Relaxed structures: amorphous Sc0.8In0.2O1.5 on 4H-SiC

The learned potential PET-MAD made the insulator by melting and quenching. DFT then relaxed each cell, the stacks only partly.

A periodic stack with two interfaces, and hydrogen caps where the channel is cut (C120H24In8O72Sc32Si120), relaxed in r2SCAN:
376
Lattice="9.2284 5.328 0 -9.2284 5.328 0 0 0 46.087" pbc="T T T"
Si -6.168 5.381 -0.002
Si 1.537 7.974 0.011
Si -4.636 2.685 0.077
C 0.018 1.767 0.599
C 3.08 1.81 0.624
C -1.545 4.427 0.6
C 1.543 4.44 0.592
C 4.623 4.449 0.599
C -3.075 7.089 0.617
C -0.013 7.092 0.622
C -1.548 9.755 0.591
C 1.533 9.763 0.603
C -3.075 1.796 0.66
C -4.637 4.46 0.651
C 3.065 7.095 0.676
Si -3.072 1.784 2.516
Si 0.006 1.779 2.485
Si 3.076 1.79 2.497
Si -7.692 4.444 2.495
Si -1.54 4.441 2.49
Si 1.54 4.442 2.484
Si 4.616 4.446 2.49
Si 7.689 4.44 2.481
Si -4.617 4.452 2.515
Si -3.074 7.106 2.493
Si -0.005 7.106 2.497
Si 3.072 7.104 2.526
C -1.538 0.888 3.142
C 1.538 0.888 3.142
C -6.152 3.552 3.142
C -3.076 3.552 3.142
C 0 3.552 3.142
C 3.076 3.552 3.142
C 6.152 3.552 3.142
C -4.614 6.216 3.142
C -1.538 6.216 3.142
C 1.538 6.216 3.142
C 4.614 6.216 3.142
C 0 8.88 3.142
Si -1.538 0.888 5.036
Si 1.538 0.888 5.036
Si -6.152 3.552 5.036
Si -3.076 3.552 5.036
Si 0 3.552 5.036
Si 3.076 3.552 5.036
Si 6.152 3.552 5.036
Si -4.614 6.216 5.036
Si -1.538 6.216 5.036
Si 1.538 6.216 5.036
Si 4.614 6.216 5.036
Si 0 8.88 5.036
C -3.076 1.776 5.666
C 0 1.776 5.666
C 3.076 1.776 5.666
C -7.69 4.44 5.666
C -4.614 4.44 5.666
C -1.538 4.44 5.666
C 1.538 4.44 5.666
C 4.614 4.44 5.666
C 7.69 4.44 5.666
C -3.076 7.104 5.666
C 0 7.104 5.666
C 3.076 7.104 5.666
Si -3.076 1.776 7.554
Si 0 1.776 7.554
Si 3.076 1.776 7.554
Si -7.69 4.44 7.554
Si -4.614 4.44 7.554
Si -1.538 4.44 7.554
Si 1.538 4.44 7.554
Si 4.614 4.44 7.554
Si 7.69 4.44 7.554
Si -3.076 7.104 7.554
Si 0 7.104 7.554
Si 3.076 7.104 7.554
C 0 0 8.178
C -4.614 2.664 8.178
C -1.538 2.664 8.178
C 1.538 2.664 8.178
C 4.614 2.664 8.178
C -6.152 5.328 8.178
C -3.076 5.328 8.178
C 0 5.328 8.178
C 3.076 5.328 8.178
C 6.152 5.328 8.178
C -1.538 7.992 8.178
C 1.538 7.992 8.178
Si 0 0 10.071
Si -4.614 2.664 10.071
Si -1.538 2.664 10.071
Si 1.538 2.664 10.071
Si 4.614 2.664 10.071
Si -6.152 5.328 10.071
Si -3.076 5.328 10.071
Si 0 5.328 10.071
Si 3.076 5.328 10.071
Si 6.152 5.328 10.071
Si -1.538 7.992 10.071
Si 1.538 7.992 10.071
C -3.076 1.776 10.702
C 0 1.776 10.702
C 3.076 1.776 10.702
C -7.69 4.44 10.702
C -4.614 4.44 10.702
C -1.538 4.44 10.702
C 1.538 4.44 10.702
C 4.614 4.44 10.702
C 7.69 4.44 10.702
C -3.076 7.104 10.702
C 0 7.104 10.702
C 3.076 7.104 10.702
H -3.076 1.776 11.772
H 0 1.776 11.772
H 3.076 1.776 11.772
H -7.69 4.44 11.772
H -4.614 4.44 11.772
H -1.538 4.44 11.772
H 1.538 4.44 11.772
H 4.614 4.44 11.772
H 7.69 4.44 11.772
H -3.076 7.104 11.772
H 0 7.104 11.772
H 3.076 7.104 11.772
H -3.076 1.776 15.632
H 0 1.776 15.632
H 3.076 1.776 15.632
H -7.69 4.44 15.632
H -4.614 4.44 15.632
H -1.538 4.44 15.632
H 1.538 4.44 15.632
H 4.614 4.44 15.632
H 7.69 4.44 15.632
H -3.076 7.104 15.632
H 0 7.104 15.632
H 3.076 7.104 15.632
C -3.076 1.776 16.702
C 0 1.776 16.702
C 3.076 1.776 16.702
C -7.69 4.44 16.702
C -4.614 4.44 16.702
C -1.538 4.44 16.702
C 1.538 4.44 16.702
C 4.614 4.44 16.702
C 7.69 4.44 16.702
C -3.076 7.104 16.702
C 0 7.104 16.702
C 3.076 7.104 16.702
Si 0 0 17.333
Si -4.614 2.664 17.333
Si -1.538 2.664 17.333
Si 1.538 2.664 17.333
Si 4.614 2.664 17.333
Si -6.152 5.328 17.333
Si -3.076 5.328 17.333
Si 0 5.328 17.333
Si 3.076 5.328 17.333
Si 6.152 5.328 17.333
Si -1.538 7.992 17.333
Si 1.538 7.992 17.333
C 0 0 19.227
C -4.614 2.664 19.227
C -1.538 2.664 19.227
C 1.538 2.664 19.227
C 4.614 2.664 19.227
C -6.152 5.328 19.227
C -3.076 5.328 19.227
C 0 5.328 19.227
C 3.076 5.328 19.227
C 6.152 5.328 19.227
C -1.538 7.992 19.227
C 1.538 7.992 19.227
Si -3.076 1.776 19.85
Si 0 1.776 19.85
Si 3.076 1.776 19.85
Si -7.69 4.44 19.85
Si -4.614 4.44 19.85
Si -1.538 4.44 19.85
Si 1.538 4.44 19.85
Si 4.614 4.44 19.85
Si 7.69 4.44 19.85
Si -3.076 7.104 19.85
Si 0 7.104 19.85
Si 3.076 7.104 19.85
C -3.076 1.776 21.738
C 0 1.776 21.738
C 3.076 1.776 21.738
C -7.69 4.44 21.738
C -4.614 4.44 21.738
C -1.538 4.44 21.738
C 1.538 4.44 21.738
C 4.614 4.44 21.738
C 7.69 4.44 21.738
C -3.076 7.104 21.738
C 0 7.104 21.738
C 3.076 7.104 21.738
Si -1.538 0.888 22.369
Si 1.538 0.888 22.369
Si -6.152 3.552 22.369
Si -3.076 3.552 22.369
Si 0 3.552 22.369
Si 3.076 3.552 22.369
Si 6.152 3.552 22.369
Si -4.614 6.216 22.369
Si -1.538 6.216 22.369
Si 1.538 6.216 22.369
Si 4.614 6.216 22.369
Si 0 8.88 22.369
C -1.538 0.888 24.262
C 1.538 0.888 24.262
C -6.152 3.552 24.262
C -3.076 3.552 24.262
C 0 3.552 24.262
C 3.076 3.552 24.262
C 6.152 3.552 24.262
C -4.614 6.216 24.262
C -1.538 6.216 24.262
C 1.538 6.216 24.262
C 4.614 6.216 24.262
C 0 8.88 24.262
Si -3.075 1.776 24.898
Si 0.001 1.775 24.911
Si 3.078 1.779 24.907
Si -7.689 4.445 24.909
Si -4.612 4.444 24.899
Si -1.537 4.444 24.904
Si 1.537 4.44 24.903
Si 4.61 4.436 24.905
Si 7.692 4.442 24.909
Si -3.074 7.106 24.914
Si -0.001 7.108 24.906
Si 3.075 7.11 24.894
C 0.003 1.759 26.789
C -7.678 4.438 26.787
C -4.601 4.432 26.775
C -1.533 4.43 26.785
C 1.534 4.426 26.778
C 4.597 4.419 26.784
C -6.144 7.093 26.785
C -3.068 7.094 26.802
C 0 7.102 26.793
C 3.075 7.106 26.765
C 6.155 7.086 26.779
C -1.538 9.759 26.788
Si -1.53 2.65 27.41
Si 1.549 2.651 27.441
Si -6.138 5.335 27.427
Si -3.069 5.322 27.437
Si 0.007 5.325 27.423
Si 3.058 5.333 27.405
Si 6.144 5.308 27.407
Si -1.534 8.003 27.445
Si 1.537 8.001 27.415
Si 4.619 7.988 27.385
Si -9.22 5.325 27.478
Si -4.618 7.98 27.461
O 1.595 2.603 29.041
O -1.572 2.671 29.041
O 6.025 5.251 29.023
O 3.009 5.456 29.023
O 4.631 7.975 29.035
O -6.021 5.288 29.05
O -3.052 5.277 29.084
O 0.018 5.348 29.057
O -4.572 7.894 29.084
O -1.516 8.005 29.092
O 1.549 8.005 29.063
O 0.027 10.566 29.07
In 0.108 2.977 30.343
Sc -6.215 3.604 30.257
Sc 4.583 6.07 30.25
Sc -3.023 3.501 30.358
Sc 1.512 6.138 30.403
Sc -1.514 6.192 30.434
In 6.14 3.589 30.461
Sc -4.826 6.331 30.515
Sc -0.018 9.166 30.54
O 0.023 7.164 31.197
O -1.428 4.334 31.288
O -4.663 4.361 31.312
O -3.12 7.002 31.274
O 3.129 7.117 31.274
O 5.912 7.114 31.369
O 1.367 4.378 31.463
O 4.503 4.455 31.451
O 7.657 4.598 31.483
O 1.671 9.674 31.548
O -6.005 6.948 32.091
O -0.119 2.058 32.232
Sc 2.991 3.582 32.389
Sc 7.467 6.298 32.628
Sc 4.476 7.73 32.901
Sc -6.708 5.274 33.09
In -0.044 3.975 33.201
O -2.954 2.373 33.809
O -5.417 3.959 34.084
O 1.963 3.977 34.079
O 4.065 6.193 34.067
O 7.579 5.469 34.419
O -1.292 4.612 34.58
O -7.811 5.108 34.717
Sc -3.086 4.075 35.045
Sc 2.898 5.272 35.331
Sc 5.868 6.178 35.339
Sc 2.39 8.848 35.685
Sc -0.291 10.429 35.914
O 4.53 4.697 36.241
O -3.638 2.579 36.333
O 2.206 6.831 36.312
O 0.414 8.729 36.539
O -3.204 5.235 36.755
O 6.997 5.447 36.966
O -5.991 4.261 37.268
O 0.424 0.745 37.717
Sc -4.045 3.689 37.918
Sc 5.451 4.396 37.94
In 1.018 7.296 37.964
Sc -2.676 6.415 38.217
In -1.394 1.095 38.63
In -7.127 5.305 38.684
O -3.929 7.854 38.757
O -2.145 2.915 38.939
O -0.894 7.043 39.005
O 1.414 5.697 39.342
O 7.161 4.605 39.489
O 4.341 4.979 39.474
O 1.343 8.782 39.526
O -4.805 2.939 39.598
O -3.421 5.203 39.558
In -5.088 6.532 40.176
Sc -0.663 8.79 40.433
Sc 2.696 4.754 40.558
In -0.267 5.811 40.629
Sc -2.913 3.432 40.71
Sc 5.622 4.061 40.828
Sc 2.974 8.081 40.823
O 3.685 3.119 41.434
O -2.317 7.945 41.411
O -1.326 2.369 41.775
O -0.356 10.188 41.808
O 0.994 4.55 41.919
O -1.761 5.075 41.916
O 3.066 6.275 41.863
O 0.491 7.461 41.898
O 5.971 5.568 41.986
O -4.269 2.901 42.109
O -6.636 4.167 42.187
O -4.548 6.155 42.258
Sc -0.572 3.723 42.995
Sc 7.693 6.054 42.956
Sc -2.627 6.758 42.992
Sc 0.85 9.254 43.077
Sc 3.269 2.09 43.238
Sc 1.485 6.127 43.231
Sc 4.666 6.462 43.195
Sc -4.881 4.383 43.286
O 1.619 2.688 44.346
O -1.455 2.548 44.43
O -3.181 5.257 44.425
O 0.013 5.26 44.424
O 3.108 5.481 44.42
O -1.573 7.851 44.383
O -4.524 7.977 44.417
O -0.045 10.597 44.407
O -6.18 5.517 44.462
O 6.153 5.565 44.459
O 1.51 7.86 44.473
O 4.495 8.043 44.56
Si -1.534 2.649 46.046
Si 1.544 2.681 45.982
Si -3.095 5.319 46.049
Si 9.216 5.329 46.032
Si -1.548 7.979 45.99
Si 4.646 2.682 46.052
Si -0.012 5.326 46.058
Si 3.086 5.354 46.053
Si 6.159 5.376 46.057

A periodic stack with two interfaces, and hydrogen caps where the channel is cut (C120H24In8O72Sc32Si120), relaxed in r2SCAN:
376
Lattice="9.2284 5.328 0 -9.2284 5.328 0 0 0 43.8267" pbc="T T T"
Si 1.524 2.645 0.004
Si -3.08 5.332 0.006
C -0.013 1.776 0.615
C 3.077 1.784 0.598
C -4.618 4.438 0.614
C -1.548 4.438 0.608
C 1.516 4.432 0.6
C 4.599 4.444 0.601
C 7.682 4.441 0.625
C -3.079 7.114 0.593
C -0.014 7.102 0.589
C 3.057 7.077 0.593
C 6.137 7.093 0.628
C 1.531 9.758 0.617
Si -0.002 1.775 2.507
Si 3.078 1.778 2.502
Si -4.613 4.438 2.505
Si -1.539 4.438 2.507
Si 1.534 4.439 2.503
Si 4.609 4.442 2.497
Si 7.689 4.439 2.508
Si -3.077 7.108 2.504
Si -0.003 7.104 2.502
Si 3.073 7.096 2.498
Si 6.15 7.1 2.509
Si 1.538 9.764 2.505
C -1.538 0.888 3.142
C 1.538 0.888 3.142
C -6.152 3.552 3.142
C -3.076 3.552 3.142
C 0 3.552 3.142
C 3.076 3.552 3.142
C 6.152 3.552 3.142
C -4.614 6.216 3.142
C -1.538 6.216 3.142
C 1.538 6.216 3.142
C 4.614 6.216 3.142
C 0 8.88 3.142
Si -1.538 0.888 5.036
Si 1.538 0.888 5.036
Si -6.152 3.552 5.036
Si -3.076 3.552 5.036
Si 0 3.552 5.036
Si 3.076 3.552 5.036
Si 6.152 3.552 5.036
Si -4.614 6.216 5.036
Si -1.538 6.216 5.036
Si 1.538 6.216 5.036
Si 4.614 6.216 5.036
Si 0 8.88 5.036
C -3.076 1.776 5.666
C 0 1.776 5.666
C 3.076 1.776 5.666
C -7.69 4.44 5.666
C -4.614 4.44 5.666
C -1.538 4.44 5.666
C 1.538 4.44 5.666
C 4.614 4.44 5.666
C 7.69 4.44 5.666
C -3.076 7.104 5.666
C 0 7.104 5.666
C 3.076 7.104 5.666
Si -3.076 1.776 7.554
Si 0 1.776 7.554
Si 3.076 1.776 7.554
Si -7.69 4.44 7.554
Si -4.614 4.44 7.554
Si -1.538 4.44 7.554
Si 1.538 4.44 7.554
Si 4.614 4.44 7.554
Si 7.69 4.44 7.554
Si -3.076 7.104 7.554
Si 0 7.104 7.554
Si 3.076 7.104 7.554
C 0 0 8.178
C -4.614 2.664 8.178
C -1.538 2.664 8.178
C 1.538 2.664 8.178
C 4.614 2.664 8.178
C -6.152 5.328 8.178
C -3.076 5.328 8.178
C 0 5.328 8.178
C 3.076 5.328 8.178
C 6.152 5.328 8.178
C -1.538 7.992 8.178
C 1.538 7.992 8.178
Si 0 0 10.071
Si -4.614 2.664 10.071
Si -1.538 2.664 10.071
Si 1.538 2.664 10.071
Si 4.614 2.664 10.071
Si -6.152 5.328 10.071
Si -3.076 5.328 10.071
Si 0 5.328 10.071
Si 3.076 5.328 10.071
Si 6.152 5.328 10.071
Si -1.538 7.992 10.071
Si 1.538 7.992 10.071
C -3.076 1.776 10.702
C 0 1.776 10.702
C 3.076 1.776 10.702
C -7.69 4.44 10.702
C -4.614 4.44 10.702
C -1.538 4.44 10.702
C 1.538 4.44 10.702
C 4.614 4.44 10.702
C 7.69 4.44 10.702
C -3.076 7.104 10.702
C 0 7.104 10.702
C 3.076 7.104 10.702
H -3.076 1.776 11.772
H 0 1.776 11.772
H 3.076 1.776 11.772
H -7.69 4.44 11.772
H -4.614 4.44 11.772
H -1.538 4.44 11.772
H 1.538 4.44 11.772
H 4.614 4.44 11.772
H 7.69 4.44 11.772
H -3.076 7.104 11.772
H 0 7.104 11.772
H 3.076 7.104 11.772
H -3.076 1.776 15.632
H 0 1.776 15.632
H 3.076 1.776 15.632
H -7.69 4.44 15.632
H -4.614 4.44 15.632
H -1.538 4.44 15.632
H 1.538 4.44 15.632
H 4.614 4.44 15.632
H 7.69 4.44 15.632
H -3.076 7.104 15.632
H 0 7.104 15.632
H 3.076 7.104 15.632
C -3.076 1.776 16.702
C 0 1.776 16.702
C 3.076 1.776 16.702
C -7.69 4.44 16.702
C -4.614 4.44 16.702
C -1.538 4.44 16.702
C 1.538 4.44 16.702
C 4.614 4.44 16.702
C 7.69 4.44 16.702
C -3.076 7.104 16.702
C 0 7.104 16.702
C 3.076 7.104 16.702
Si 0 0 17.333
Si -4.614 2.664 17.333
Si -1.538 2.664 17.333
Si 1.538 2.664 17.333
Si 4.614 2.664 17.333
Si -6.152 5.328 17.333
Si -3.076 5.328 17.333
Si 0 5.328 17.333
Si 3.076 5.328 17.333
Si 6.152 5.328 17.333
Si -1.538 7.992 17.333
Si 1.538 7.992 17.333
C 0 0 19.227
C -4.614 2.664 19.227
C -1.538 2.664 19.227
C 1.538 2.664 19.227
C 4.614 2.664 19.227
C -6.152 5.328 19.227
C -3.076 5.328 19.227
C 0 5.328 19.227
C 3.076 5.328 19.227
C 6.152 5.328 19.227
C -1.538 7.992 19.227
C 1.538 7.992 19.227
Si -3.076 1.776 19.85
Si 0 1.776 19.85
Si 3.076 1.776 19.85
Si -7.69 4.44 19.85
Si -4.614 4.44 19.85
Si -1.538 4.44 19.85
Si 1.538 4.44 19.85
Si 4.614 4.44 19.85
Si 7.69 4.44 19.85
Si -3.076 7.104 19.85
Si 0 7.104 19.85
Si 3.076 7.104 19.85
C -3.076 1.776 21.738
C 0 1.776 21.738
C 3.076 1.776 21.738
C -7.69 4.44 21.738
C -4.614 4.44 21.738
C -1.538 4.44 21.738
C 1.538 4.44 21.738
C 4.614 4.44 21.738
C 7.69 4.44 21.738
C -3.076 7.104 21.738
C 0 7.104 21.738
C 3.076 7.104 21.738
Si -1.538 0.888 22.369
Si 1.538 0.888 22.369
Si -6.152 3.552 22.369
Si -3.076 3.552 22.369
Si 0 3.552 22.369
Si 3.076 3.552 22.369
Si 6.152 3.552 22.369
Si -4.614 6.216 22.369
Si -1.538 6.216 22.369
Si 1.538 6.216 22.369
Si 4.614 6.216 22.369
Si 0 8.88 22.369
C -1.538 0.888 24.262
C 1.538 0.888 24.262
C -6.152 3.552 24.262
C -3.076 3.552 24.262
C 0 3.552 24.262
C 3.076 3.552 24.262
C 6.152 3.552 24.262
C -4.614 6.216 24.262
C -1.538 6.216 24.262
C 1.538 6.216 24.262
C 4.614 6.216 24.262
C 0 8.88 24.262
Si 0.004 1.775 24.892
Si -7.686 4.443 24.901
Si -4.608 4.447 24.901
Si -1.536 4.439 24.902
Si 1.537 4.44 24.891
Si 4.617 4.433 24.898
Si -6.15 7.103 24.907
Si -3.075 7.105 24.91
Si -0.003 7.108 24.902
Si 3.079 7.105 24.881
Si 6.157 7.1 24.893
Si -1.533 9.77 24.905
C -3.058 1.77 26.786
C 0.022 1.778 26.788
C -7.669 4.449 26.802
C -1.516 4.438 26.802
C 1.547 4.449 26.783
C 4.627 4.426 26.795
C -4.587 4.462 26.799
C 7.711 4.456 26.808
C -6.146 7.103 26.814
C -3.065 7.112 26.825
C 0.002 7.12 26.806
C 3.094 7.112 26.772
Si -4.584 2.682 27.36
Si -1.515 2.655 27.4
Si 1.55 2.678 27.407
Si -9.2 5.339 27.429
Si -3.034 5.329 27.445
Si 0.02 5.339 27.442
Si 3.093 5.329 27.362
Si 6.16 5.323 27.445
Si -1.531 8.023 27.442
Si 1.554 8 27.389
Si -6.131 5.327 27.472
Si -4.619 7.983 27.455
O -1.477 2.58 29.048
O -4.56 2.688 29.003
O 3.082 5.359 29.013
O 1.625 8.015 29.04
O 1.518 2.731 29.066
O 6.136 5.226 29.068
O -6.058 5.336 29.11
O -9.116 5.387 29.091
O -2.96 5.357 29.118
O 0.002 5.401 29.069
O -4.644 7.941 29.14
O -1.591 8.064 29.117
Sc 3.21 7.113 30.125
Sc 0.072 1.822 30.283
Sc 6.06 3.699 30.296
Sc -4.591 5.987 30.307
Sc -1.233 6.333 30.268
Sc -3.037 2.808 30.43
Sc 2.595 3.934 30.408
Sc 0.853 9.294 30.468
O 4.951 6.842 31.321
O -3.052 7.037 31.436
O -0.06 7.767 31.528
O 2.436 8.524 31.538
O -1.446 2.355 31.641
O 4.254 3.782 31.59
O -3.877 4.321 31.562
O 2.464 5.732 31.556
O 1.384 2.881 31.715
O -8.743 5.589 31.753
O -0.978 5.228 31.938
O 6.806 4.486 32.057
O -5.649 6.223 32.13
Sc 4.302 5.591 32.649
Sc -5.489 4.017 32.866
Sc 1.578 7.021 32.876
Sc -2.703 5.299 32.972
In 7.794 6.121 32.97
Sc 1.806 1.187 33.075
In 0.201 4.001 33.067
Sc -4.552 7.829 33.113
In -1.295 8.307 33.099
O 3.525 7.364 33.705
O -2.797 7.155 34.042
O 0.096 2.071 34.081
O 1.653 5.167 34.091
O -7.052 4.786 34.26
O -4.236 4.754 34.276
O 4.77 4.407 34.353
O -1.057 9.913 34.44
O 3.193 2.088 34.521
O 0.302 7.528 34.459
O -1.431 4.672 34.615
O 6.473 6.797 34.711
Sc 2.883 3.929 35.468
In -1.202 2.753 35.55
In 4.561 7.23 35.559
Sc -5.542 5.446 35.672
Sc 0.637 9.697 35.717
Sc 6.524 4.742 35.778
Sc 0.93 6.2 35.938
Sc -2.254 6.443 35.89
O 2.963 6.031 36.34
O 0.983 4.034 36.522
O -5.035 3.552 36.72
O -2.248 8.309 36.714
O 8.45 5.559 36.797
O -7.14 5.438 36.925
O 4.027 3.56 37.037
O -3.875 6.007 37.021
O 0.893 8.165 37.07
O -0.77 6 37.218
O 5.742 5.969 37.306
O -1.854 3.05 37.457
Sc -3.252 4.366 38.19
In 3.894 5.372 38.202
Sc -0.078 4.131 38.252
Sc -0.927 7.971 38.323
In 2.711 8.618 38.268
Sc 7.585 6.196 38.388
Sc -4.377 7.668 38.378
Sc -7.604 6.228 38.729
O -0.048 2.028 39.16
O -4.745 4.088 39.348
O 2.867 6.79 39.273
O -6.023 7.159 39.415
O -2.703 7.303 39.507
O -1.425 9.754 39.508
O 1.507 9.777 39.539
O -1.643 4.56 39.625
O 4.628 4.078 39.682
O 1.337 4.357 39.828
O 0.001 7.196 39.955
Sc 1.668 6.246 40.849
Sc 3.08 3.312 40.937
Sc 6.236 3.822 40.94
Sc -1.636 6.201 40.893
In -0.166 3.25 41.035
Sc 0.248 9.156 40.986
Sc -4.694 4.365 41.328
O 4.652 2.784 42.125
O 2.927 5.184 42.108
O -0.057 5.33 42.113
O 1.472 7.917 42.141
O -1.557 8.036 42.116
O -1.645 2.628 42.193
O 1.554 2.658 42.162
O -6.136 5.321 42.189
O 6.165 5.258 42.183
O -3.077 5.377 42.158
O 4.555 7.995 42.201
O 0.004 10.612 42.202
Si -1.575 2.644 43.812
Si 4.615 2.679 43.791
Si -6.173 5.33 43.813
Si -0.02 5.32 43.809
Si 3.056 5.3 43.771
Si 6.147 5.334 43.801
Si 9.219 5.33 43.821
Si -1.545 8.015 43.813
Si 1.538 7.986 43.806
Si 4.603 7.961 43.819
